Relaxed crystal structures

CuCo2(PO4)2 (P-1), relaxed in r2SCAN+U:
{"group": "P-1", "cell": {"a": 4.819, "b": 5.241, "c": 6.482, "alpha": 72.38, "beta": 86.6, "gamma": 68.45}, "sites": [["Cu", "1a", 0, 0, 0], ["Co", "2i", 0.289, 0.2486, 0.3171], ["P", "2i", 0.3608, 0.3522, 0.782], ["O", "2i", 0.1546, 0.6584, 0.6684], ["O", "2i", 0.2361, 0.2242, -0.0022], ["O", "2i", 0.3281, 0.6442, 0.1687], ["O", "2i", 0.3969, 0.1552, 0.638]]}

CuCo2(PO4)2 (P21/c), relaxed in r2SCAN+U:
{"group": "P2_1/n", "cell": {"a": 7.543, "b": 8.592, "c": 4.954, "beta": 93.37}, "sites": [["Cu", "2a", 0, 0, 0], ["Co", "4e", 0.6, 0.1464, 0.5781], ["P", "4e", 0.1808, 0.1798, 0.525], ["O", "4e", 0.0314, 0.1265, 0.3219], ["O", "4e", 0.1156, 0.1796, 0.8155], ["O", "4e", 0.2295, 0.3454, 0.4385], ["O", "4e", 0.3464, 0.0735, 0.523]]}
